Relaxed surfaces of Mg2Ti3O8 (P-1)

Miller indices refer to the conventional cell with roughly a = 11.7 Å, b = 5.0 Å, c = 5.5 Å, alpha = 62.7°, beta = 74.5°, gamma = 90.0°. A slab's termination, or an adsorbate's site, needn't be the most stable one. Unless it was free, the lattice is the bulk crystal's, which may come from another functional.

A (001) slab (12 Mg, 48 O and 18 Ti atoms), relaxed in r2SCAN:
78
Lattice="5.0771 0 0 -0.0045 11.6246 0 0 0 28.2829" pbc="T T F"
Mg 3.831 7.879 8.001
Mg 1.279 0.539 8.122
O 4.687 6.226 8.326
O 1.972 7.863 8.322
O 4.475 0.6 8.357
O 2.24 2.134 8.412
O 4.832 9.427 8.402
O 2.21 10.542 8.417
O 2.195 4.932 8.465
O 4.711 3.452 8.573
Ti 1.275 6.399 9.142
Ti 3.838 10.72 9.254
Ti 1.297 3.378 9.381
Ti 3.837 4.97 9.62
Ti 3.863 1.972 9.66
Ti 1.311 9.289 9.73
O 0.48 2.026 10.481
O 2.985 3.46 10.486
O 0.461 5.032 10.474
O 2.891 6.307 10.546
O 0.602 7.73 10.545
O 3.149 0.491 10.627
O 3.008 9.386 10.597
O 0.371 10.645 10.607
Mg 3.877 7.769 11.541
Mg 1.344 0.654 11.63
Mg 1.347 6.196 12.009
Mg 3.88 10.671 12.121
O 4.606 6.359 12.965
O 2.34 7.803 13.016
O 4.745 9.023 13.04
O 4.883 0.525 13.062
O 4.78 3.359 13.134
O 2.184 4.723 13.061
O 2.042 10.714 13.053
O 2.223 1.807 13.183
Ti 3.869 4.874 13.775
Ti 1.361 9.138 13.817
Ti 3.922 1.794 14.004
Ti 1.363 3.452 14.279
Ti 1.415 0.372 14.508
Ti 3.919 7.733 14.466
O 0.504 1.887 15.148
O 3.061 3.439 15.1
O 3.101 0.523 15.222
O 0.401 4.721 15.221
O 3.238 6.156 15.23
O 0.535 7.848 15.243
O 2.94 9.068 15.267
O 0.674 10.512 15.318
Mg 1.4 6.199 16.162
Mg 3.933 10.675 16.274
Mg 3.94 4.592 16.653
Mg 1.403 9.102 16.742
O 2.136 4.756 17.656
O 4.909 6.226 17.676
O 2.272 7.485 17.686
O 4.678 9.141 17.738
O 2.389 10.563 17.737
O 4.824 0.215 17.809
O 2.3 1.786 17.797
O 4.805 3.22 17.802
Ti 1.422 3.274 18.623
Ti 3.969 7.582 18.553
Ti 1.448 0.277 18.663
Ti 3.988 1.869 18.902
Ti 1.442 6.151 19.029
Ti 4.005 10.472 19.141
O 0.573 1.794 19.71
O 3.09 0.314 19.818
O 3.044 3.113 19.871
O 0.81 4.647 19.926
O 3.07 6.329 19.866
O 0.448 7.444 19.88
O 3.308 9.008 19.961
O 0.593 10.645 19.957
Mg 4.005 4.708 20.161
Mg 1.449 8.992 20.282

A (10-1) slab (12 Mg, 48 O and 18 Ti atoms), relaxed in r2SCAN with the first 29 atoms held:
78
Lattice="5.0771 0 0 2.4811 14.0132 0 0 0 27.3173" pbc="T T F"
O 4.712 1.982 11.736
O 5.504 10.045 11.822
Mg 3.839 6.518 12.074
Mg 6.373 8.184 12.134
O 2.185 3.462 12.199
O 2.827 11.175 12.252
Ti 3.893 0.185 12.511
Ti 1.327 1.69 12.528
O 4.671 4.78 12.579
O 5.644 12.528 12.794
O 2.016 6.356 13.021
O 0.507 0.091 13.236
Ti 3.852 3.181 13.287
Ti 1.286 4.687 13.304
O 2.994 1.409 13.617
O 4.833 7.709 13.563
Mg 6.364 10.7 13.681
Mg 3.821 12.367 13.742
O 2.156 8.839 13.993
O 5.543 2.889 14.079
O 2.886 4.06 14.608
O 4.522 10.424 14.575
Ti 3.848 8.68 14.777
Ti 1.326 7.158 14.896
O 5.729 5.413 15.098
O 2.288 11.777 15.065
O 4.708 12.948 15.594
O 3.018 6.998 15.68
Mg 1.353 3.47 15.931
O 4.907 3.624 7.323
O 2.114 4.946 7.925
O 4.677 6.37 8.298
Ti 3.853 4.53 8.442
Ti 1.177 3.099 8.553
O 2.125 7.679 8.625
Mg 6.356 9.354 8.9
O 0.633 1.384 8.974
O 2.991 2.903 9.073
O 4.476 9.274 9.176
Ti 1.338 6.046 9.349
Ti 3.839 7.563 9.439
O 5.433 4.252 9.72
O 2.206 10.788 9.746
Mg 3.962 1.523 9.98
Mg 3.702 13.725 9.984
O 4.646 11.951 10.175
O 2.93 5.884 10.272
O 5.378 7.059 10.704
O 6.952 13.51 10.693
Ti 3.766 10.213 10.955
Ti 6.277 11.734 10.961
O 2.315 0.832 11.202
O 3.087 8.474 11.208
Mg 3.908 5.11 16.008
O 5.392 8.131 16.096
O 4.783 0.445 16.154
Ti 3.939 11.214 16.386
Ti 6.443 12.756 16.402
O 2.227 1.81 16.598
O 3.243 9.48 16.722
O 4.644 3.338 16.962
Ti 1.404 0.177 17.233
O 5.593 11.03 17.168
Mg 6.469 9.268 17.338
Ti 3.908 1.671 17.445
O 2.304 4.777 17.374
Mg 3.711 7.606 17.46
O 3.001 12.364 17.509
O 4.702 5.955 17.842
O 5.539 13.829 17.927
O 1.904 7.59 18.363
O 0.469 1.098 18.533
Ti 1.437 5.81 18.605
Ti 3.896 4.382 18.808
O 3.259 2.598 19.061
Mg 1.359 2.605 19.309
O 5.546 4.286 19.594
O 2.81 5.364 19.826

A (101) slab (12 Mg, 48 O and 18 Ti atoms), relaxed in r2SCAN:
78
Lattice="5.0771 0 0 -2.49 11.0555 0 0 0 29.7879" pbc="T T F"
O -0.868 9.575 7.365
O 2.141 7.692 8.004
O 0.533 1.628 8.21
Ti 1.435 0.041 8.406
O -0.387 6.537 8.618
Ti -1.332 8.273 8.561
Mg 1.245 3.349 8.732
O 3.056 0.446 9
O 2.165 5.042 9.32
Ti 1.292 7.107 9.541
O -1.883 9.939 9.627
Mg 3.996 2.027 9.711
O -0.333 3.876 9.754
O 0.362 8.617 10.009
Ti -1.204 5.519 10.068
O 2.995 7.38 10.393
Mg 1.374 10.303 10.397
O 2.047 2.625 10.496
O 0.445 6.003 11.067
O 4.8 1.057 11.253
Ti 1.405 4.425 11.261
Mg -1.171 9.027 11.404
O -0.12 11.024 11.739
O 3.068 4.883 11.785
Ti 1.413 1.517 11.911
O 2.127 9.662 12.268
O 0.67 3.427 12.627
Ti 3.943 0.513 13.045
O -0.306 8.237 13.02
O 2.952 2.07 13.207
Mg 3.917 3.997 13.387
Ti 1.375 8.691 13.627
O 0.555 0.958 13.72
O 2.289 7.044 13.672
O -0.254 5.66 14.359
O 0.769 10.46 14.402
Mg 1.388 2.727 14.566
Ti -1.126 7.6 14.653
O 2.398 4.458 14.778
O 2.993 9.143 15.009
Ti 1.439 6.001 15.135
Mg -1.074 10.875 15.221
O -0.456 3.141 15.386
O 0.568 7.942 15.429
O 2.248 1.588 16.068
O 3.102 6.557 16.116
Ti -1.062 4.911 16.161
Mg 1.474 9.604 16.401
O 4.928 0.476 16.581
Ti 3.937 2.033 16.743
O 0.619 5.365 16.768
O -0.357 10.175 17.161
O 3.264 3.94 17.52
Ti 1.39 1.029 17.877
O 0.433 2.577 18.049
O 2.323 8.718 18.003
Mg 1.485 4.574 18.384
O 3.081 1.489 18.535
Ti -1.091 9.177 18.527
O -0.131 7.598 18.721
O -1.734 10.976 19.292
Mg 4.016 3.298 19.39
O 2.395 6.221 19.395
Ti 1.518 8.082 19.719
O -0.048 4.984 19.779
O 0.646 9.725 20.034
Mg 3.885 0.519 20.077
O 2.196 3.662 20.161
Ti -0.978 6.495 20.247
O -1.852 8.56 20.468
O -0.253 2.1 20.788
Mg -0.931 10.252 21.056
Ti 1.646 5.329 21.227
O 0.7 7.064 21.17
Ti 1.369 2.505 21.382
O 2.271 0.917 21.578
O 3.25 5.909 21.784
O 1.181 4.026 22.423

A (023) slab (24 Mg, 96 O and 36 Ti atoms), relaxed in r2SCAN:
156
Lattice="11.6246 0 0 -3.1853 13.6925 0 0 0 25.5375" pbc="T T F"
O 5.477 0.899 7.14
O 4.904 12.749 7.119
O 9.653 1.525 7.492
O 0.427 8.119 7.52
Ti 3.202 13.067 7.647
O 2.03 11.666 7.7
O 7.957 12.406 7.746
O -0.655 5.01 7.833
Ti 6.532 13.365 7.815
O 2.241 5.476 7.873
Mg -0.648 3.019 8.014
Ti 0.715 6.225 8.023
Mg 1.983 9.684 7.966
Ti 5.145 1.673 8.772
O 3.721 2.79 8.802
O -2.131 9.698 8.792
O 6.763 2.773 9.001
O 6.64 7.371 8.984
Ti -0.644 8.571 9.049
O 3.697 9.589 9.015
Ti 8.413 1.761 9.174
O 0.958 2.805 9.192
O 6.7 9.88 9.199
Mg -2.564 11.72 9.25
O 6.585 0.155 9.298
O 9.526 3.212 9.328
Mg 3.558 4.801 9.27
Mg 9.556 5.235 9.284
O 0.597 9.984 9.296
Mg 0.795 12.025 9.262
O 9.559 7.216 9.378
Ti 8.057 8.462 9.423
O 3.886 0.301 9.458
Ti 5.022 8.178 9.469
O 1.084 0.064 9.596
O 9.409 0.179 9.597
Ti 2.259 1.384 9.625
O 3.867 6.867 9.569
O 0.597 6.961 9.75
O 5.254 4.706 10.651
Ti 3.584 10.396 10.743
O 2.167 11.571 10.696
O -0.663 4.685 10.821
O -0.579 11.666 10.761
Mg 10.969 0.125 10.924
Ti 0.898 3.612 10.893
O 8.225 4.798 10.865
O 2.214 4.855 10.867
Mg 2.314 6.987 10.866
Ti 6.673 10.415 10.927
O 5.065 11.516 10.909
O 7.908 11.767 10.905
Ti 6.526 3.315 10.964
O 5.343 1.933 11.063
O 8.166 2.115 11.078
Mg 2.399 13.577 11.133
O -0.657 8.756 11.19
O 5.018 8.907 11.17
O 7.941 8.92 11.171
O 2.196 2.031 11.339
Ti 0.678 10.009 11.276
Ti 9.661 3.231 11.38
Mg -0.557 6.654 11.396
O 2.269 9.002 11.402
O 11.095 2.094 11.518
Ti 5.134 5.412 12.367
O 3.675 6.551 12.424
Ti -0.712 12.328 12.447
Mg 3.88 2.04 12.488
O -2.292 13.369 12.491
O 3.819 13.411 12.504
Ti 8.192 5.422 12.612
O 1.066 6.599 12.574
O 6.617 6.566 12.583
O 9.48 6.769 12.617
Mg 9.337 8.851 12.575
O 0.639 13.604 12.555
O 6.564 3.97 12.751
O 6.665 13.404 12.787
O 3.75 10.606 12.921
Ti 5.038 11.953 12.926
Mg 0.911 1.642 13.049
O 0.966 3.771 12.983
O 3.897 4.006 13.046
O 9.411 3.964 13.033
Mg 3.893 8.524 12.962
O 0.54 10.776 12.963
O 6.613 10.809 12.955
Ti 2.317 5.047 13.091
O -2.07 10.824 13.113
Ti 8.096 11.962 13.17
O 5.32 1.589 14.02
O -0.663 8.373 14.135
Mg 2.163 10.721 14.141
Ti 6.754 0.452 14.158
O 2.595 1.651 14.199
Ti 0.928 7.365 14.262
O 2.262 8.619 14.347
Mg -0.794 3.798 14.405
O 5.289 8.455 14.367
O 8.212 8.467 14.367
O 8.249 1.568 14.46
O 11.072 1.749 14.474
Ti 3.893 0.07 14.644
Ti 9.889 0.368 14.574
Mg 5.447 3.558 14.613
O 5.321 5.608 14.632
O 8.165 5.859 14.628
Ti 6.557 6.96 14.61
Mg -0.708 10.388 14.672
O -0.609 12.52 14.671
O 5.005 12.577 14.673
O 2.268 12.69 14.717
O 2.184 5.709 14.776
O -0.562 5.804 14.842
Ti 9.646 6.979 14.795
O 7.976 12.669 14.886
O 1.009 10.414 15.788
Ti 2.532 2.299 15.913
O 7.006 3.503 15.941
O 3.707 3.618 15.941
O -2.262 10.508 15.968
O 0.904 3.382 16.079
Ti 5.173 8.913 16.115
Ti 8.208 9.196 16.069
O 6.89 0.47 16.21
O 9.831 3.527 16.24
O 1.008 7.391 16.241
O 3.671 10.159 16.16
O 3.833 0.877 16.346
Mg 0.81 5.35 16.275
Mg 4.17 5.654 16.287
O 6.53 7.495 16.339
Mg 3.674 12.14 16.253
Mg -1.953 12.574 16.268
Ti 8.002 1.921 16.363
O 9.652 0.91 16.537
O 9.533 7.786 16.522
Ti 2.249 8.804 16.488
O 6.59 10.004 16.554
O 1.07 0.892 16.736
O 3.736 7.677 16.745
Ti -0.354 2.009 16.765
Mg 5.438 0.664 17.523
Ti 0.89 11.149 17.515
Mg -0.377 7.691 17.571
Ti 6.698 4.01 17.722
O -0.636 11.899 17.664
O 2.26 12.365 17.705
O 5.273 4.969 17.791
O -0.425 5.708 17.837
Ti 10.028 4.308 17.89
O 6.762 2.158 18.046
O 1.179 9.255 18.017
O 10.938 2.783 18.398
O 8.326 4.626 18.419
